Relaxed structures: V3Ru5

Films of V3Ru5 with (100) faces were cut to different thicknesses. Each has the bulk's composition, and bare surfaces. Indices refer to the conventional cell of the ordered crystal (Pbam). The in-plane lattice was held at the bulk's, and all atoms relaxed.

V3Ru5 (Pbam), relaxed in r2SCAN+SOC:
{"group": "Pbam", "cell": {"a": 5.204, "b": 10.062, "c": 4.112}, "sites": [["Ru", "2c", 0, 0.5, 0], ["Ru", "4g", 0.1346, 0.7699, 0], ["Ru", "4h", 0.1747, 0.109, 0.5], ["V", "2a", 0, 0, 0], ["V", "4h", 0.1478, 0.359, 0.5]]}

The (100) surface of V3Ru5 (Pbam), 5.2 Å film, relaxed in r2SCAN:
16
Lattice="10.0616 0 0 0 4.1117 0 0 0 17.4159" pbc="T T F"
Ru 4.071 2.056 6.689
V 1.414 2.056 6.79
Ru 7.486 0 7.032
Ru 10.048 0 7.393
V 4.868 0 7.615
Ru 2.528 0 7.841
V 8.641 2.056 8.078
Ru 6.222 2.056 8.365
Ru 1.191 2.056 9.051
V 3.61 2.056 9.338
Ru 7.559 0 9.575
V 9.899 0 9.801
Ru 5.017 0 10.023
Ru 2.456 0 10.384
V 6.445 2.056 10.626
Ru 9.102 2.056 10.727

The (100) surface of V3Ru5 (Pbam), 5.2 Å film, relaxed in PBEsol:
16
Lattice="10.0123 0 0 0 4.0824 0 0 0 17.4159" pbc="T T F"
Ru 4.015 2.041 6.705
V 1.389 2.041 6.782
Ru 7.455 0 7.032
Ru 10.006 0 7.407
V 4.86 0 7.603
Ru 2.519 0 7.857
V 8.615 2.041 8.085
Ru 6.195 2.041 8.354
Ru 1.188 2.041 9.062
V 3.609 2.041 9.33
Ru 7.526 0 9.559
V 9.867 0 9.813
Ru 5 0 10.009
Ru 2.449 0 10.384
V 6.395 2.041 10.634
Ru 9.021 2.041 10.711

The (100) surface of V3Ru5 (Pbam), 7.8 Å film, relaxed in r2SCAN:
24
Lattice="10.0616 0 0 0 4.1117 0 0 0 20.0095" pbc="T T F"
Ru 4.057 2.056 6.661
Ru 7.29 0 6.844
V 1.348 2.056 6.882
V 5.012 0 7.463
Ru 10.057 0 7.547
Ru 2.582 0 7.984
V 8.624 2.056 7.971
Ru 6.212 2.056 8.361
V 3.631 2.056 9.136
Ru 1.138 2.056 9.151
Ru 7.698 0 9.344
V 0 0 10.005
Ru 5.031 0 10.005
Ru 2.363 0 10.665
V 6.431 2.056 10.874
Ru 8.924 2.056 10.858
Ru 3.85 2.056 11.648
Ru 7.479 0 12.026
V 1.438 2.056 12.039
Ru 0.005 0 12.462
V 5.05 0 12.546
V 8.713 2.056 13.127
Ru 2.772 0 13.165
Ru 6.004 2.056 13.348

The (100) surface of V3Ru5 (Pbam), 7.8 Å film, relaxed in PBEsol:
24
Lattice="10.0123 0 0 0 4.0824 0 0 0 20.0095" pbc="T T F"
Ru 4.013 2.041 6.673
Ru 7.264 0 6.89
V 1.341 2.041 6.868
V 4.958 0 7.477
Ru 9.977 0 7.554
Ru 2.534 0 7.945
V 8.578 2.041 7.993
Ru 6.17 2.041 8.373
Ru 1.119 2.041 9.147
V 3.6 2.041 9.142
Ru 7.632 0 9.393
V 0 0 10.005
Ru 5.006 0 10.005
Ru 2.381 0 10.617
V 6.413 2.041 10.867
Ru 8.893 2.041 10.862
Ru 3.843 2.041 11.636
V 1.434 2.041 12.016
Ru 7.479 0 12.065
Ru 0.035 0 12.455
V 5.054 0 12.532
Ru 2.748 0 13.12
V 8.672 2.041 13.141
Ru 6 2.041 13.336

The (100) surface of V3Ru5 (Pbam), 10.4 Å film, relaxed in r2SCAN:
32
Lattice="10.0616 0 0 0 4.1117 0 0 0 22.6031" pbc="T T F"
Ru 4.048 2.056 6.658
Ru 7.289 0 6.822
V 1.357 2.056 6.872
V 5.008 0 7.461
Ru 0.01 0 7.554
Ru 2.602 0 8.004
V 8.638 2.056 8
Ru 6.221 2.056 8.335
Ru 1.138 2.056 9.135
V 3.63 2.056 9.157
Ru 7.731 0 9.314
Ru 5.034 0 10.012
V 10.033 0 10.021
Ru 2.343 0 10.66
V 6.445 2.056 10.76
Ru 8.967 2.056 10.897
Ru 3.936 2.056 11.706
V 1.414 2.056 11.843
Ru 7.374 0 11.943
Ru 0.003 0 12.591
V 5.002 0 12.582
Ru 2.7 0 13.289
V 8.661 2.056 13.446
Ru 6.169 2.056 13.468
Ru 1.19 2.056 14.268
Ru 7.632 0 14.599
V 3.607 2.056 14.603
Ru 5.041 0 15.049
V 10.039 0 15.142
V 6.387 2.056 15.732
Ru 2.259 0 15.781
Ru 9.079 2.056 15.945

The (100) surface of V3Ru5 (Pbam), 10.4 Å film, relaxed in PBEsol:
32
Lattice="10.0123 0 0 0 4.0824 0 0 0 22.6031" pbc="T T F"
Ru 4.031 2.041 6.689
Ru 7.255 0 6.871
V 1.343 2.041 6.851
V 4.951 0 7.507
Ru 9.995 0 7.549
Ru 2.551 0 7.964
V 8.593 2.041 7.991
Ru 6.188 2.041 8.362
Ru 1.129 2.041 9.123
V 3.601 2.041 9.18
Ru 7.683 0 9.351
V 9.989 0 10.007
Ru 5.049 0 10.051
Ru 2.381 0 10.603
V 6.431 2.041 10.78
Ru 8.939 2.041 10.9
Ru 3.933 2.041 11.704
V 1.425 2.041 11.823
Ru 7.387 0 12
Ru 0.043 0 12.552
V 4.983 0 12.596
Ru 2.677 0 13.252
V 8.607 2.041 13.423
Ru 6.135 2.041 13.48
Ru 1.182 2.041 14.241
Ru 7.557 0 14.64
V 3.586 2.041 14.612
Ru 4.989 0 15.054
V 9.957 0 15.096
Ru 2.249 0 15.732
V 6.349 2.041 15.752
Ru 9.038 2.041 15.914

The (100) surface of V3Ru5 (Pbam), 13.0 Å film, relaxed in r2SCAN:
40
Lattice="10.0616 0 0 0 4.1117 0 0 0 25.1967" pbc="T T F"
Ru 4.043 2.056 6.666
Ru 7.274 0 6.812
V 1.36 2.056 6.872
V 5.012 0 7.467
Ru 0 0 7.557
Ru 2.589 0 7.997
V 8.638 2.056 7.989
Ru 6.217 2.056 8.337
Ru 1.131 2.056 9.139
V 3.63 2.056 9.155
Ru 7.73 0 9.301
Ru 5.033 0 10.023
V 10.029 0 10.03
Ru 2.343 0 10.65
V 6.442 2.056 10.778
Ru 8.953 2.056 10.893
Ru 3.937 2.056 11.688
V 1.429 2.056 11.841
Ru 7.354 0 11.923
Ru 0 0 12.598
V 5.031 0 12.598
Ru 2.707 0 13.274
V 8.633 2.056 13.356
Ru 6.124 2.056 13.509
Ru 1.109 2.056 14.304
V 3.62 2.056 14.418
Ru 7.719 0 14.547
V 0.032 0 15.167
Ru 5.029 0 15.174
Ru 2.331 0 15.896
V 6.432 2.056 16.042
Ru 8.931 2.056 16.058
Ru 3.845 2.056 16.86
Ru 7.473 0 17.199
V 1.423 2.056 17.207
Ru 0 0 17.64
V 5.049 0 17.73
V 8.702 2.056 18.325
Ru 2.787 0 18.385
Ru 6.018 2.056 18.531

The (100) surface of V3Ru5 (Pbam), 13.0 Å film, relaxed in PBEsol:
40
Lattice="10.0123 0 0 0 4.0824 0 0 0 25.1967" pbc="T T F"
Ru 4.01 2.041 6.696
Ru 7.236 0 6.862
V 1.335 2.041 6.867
V 4.95 0 7.504
Ru 9.975 0 7.571
Ru 2.53 0 7.966
V 8.583 2.041 7.994
Ru 6.175 2.041 8.358
Ru 1.112 2.041 9.142
V 3.595 2.041 9.173
Ru 7.678 0 9.342
Ru 5.026 0 10.047
V 9.981 0 10.044
Ru 2.365 0 10.604
V 6.418 2.041 10.788
Ru 8.914 2.041 10.908
Ru 3.922 2.041 11.683
V 1.427 2.041 11.834
Ru 7.34 0 11.961
Ru 0 0 12.598
V 5.006 0 12.598
Ru 2.672 0 13.235
V 8.585 2.041 13.363
Ru 6.091 2.041 13.513
Ru 1.098 2.041 14.289
V 3.594 2.041 14.408
Ru 7.648 0 14.592
V 0.031 0 15.153
Ru 4.987 0 15.15
Ru 2.334 0 15.855
V 6.418 2.041 16.024
Ru 8.9 2.041 16.055
Ru 3.837 2.041 16.838
Ru 7.482 0 17.231
V 1.429 2.041 17.203
Ru 0.037 0 17.625
V 5.063 0 17.693
Ru 2.776 0 18.335
V 8.677 2.041 18.329
Ru 6.002 2.041 18.501

The (100) surface of V3Ru5 (Pbam), 13.0 Å film, relaxed in r2SCAN+SOC:
40
Lattice="10.0624 0 0 0 4.1119 0 0 0 25.1967" pbc="T T F"
Ru 4.039 2.056 6.665
Ru 7.278 0 6.812
V 1.362 2.056 6.87
V 5.014 0 7.465
Ru 0 0 7.556
Ru 2.588 0 7.994
V 8.64 2.056 7.99
Ru 6.218 2.056 8.336
Ru 1.131 2.056 9.139
V 3.632 2.056 9.153
Ru 7.731 0 9.301
Ru 5.034 0 10.021
V 10.031 0 10.029
Ru 2.345 0 10.648
V 6.442 2.056 10.779
Ru 8.954 2.056 10.894
Ru 3.938 2.056 11.687
V 1.428 2.056 11.84
Ru 7.355 0 11.923
Ru 0 0 12.598
V 5.031 0 12.598
Ru 2.707 0 13.273
V 8.634 2.056 13.356
Ru 6.125 2.056 13.51
Ru 1.108 2.056 14.303
V 3.621 2.056 14.417
Ru 7.717 0 14.549
V 0.031 0 15.168
Ru 5.028 0 15.175
Ru 2.331 0 15.895
V 6.431 2.056 16.044
Ru 8.931 2.056 16.058
Ru 3.845 2.056 16.861
Ru 7.474 0 17.203
V 1.423 2.056 17.207
Ru 0 0 17.641
V 5.048 0 17.731
V 8.7 2.056 18.326
Ru 2.785 0 18.385
Ru 6.023 2.056 18.532
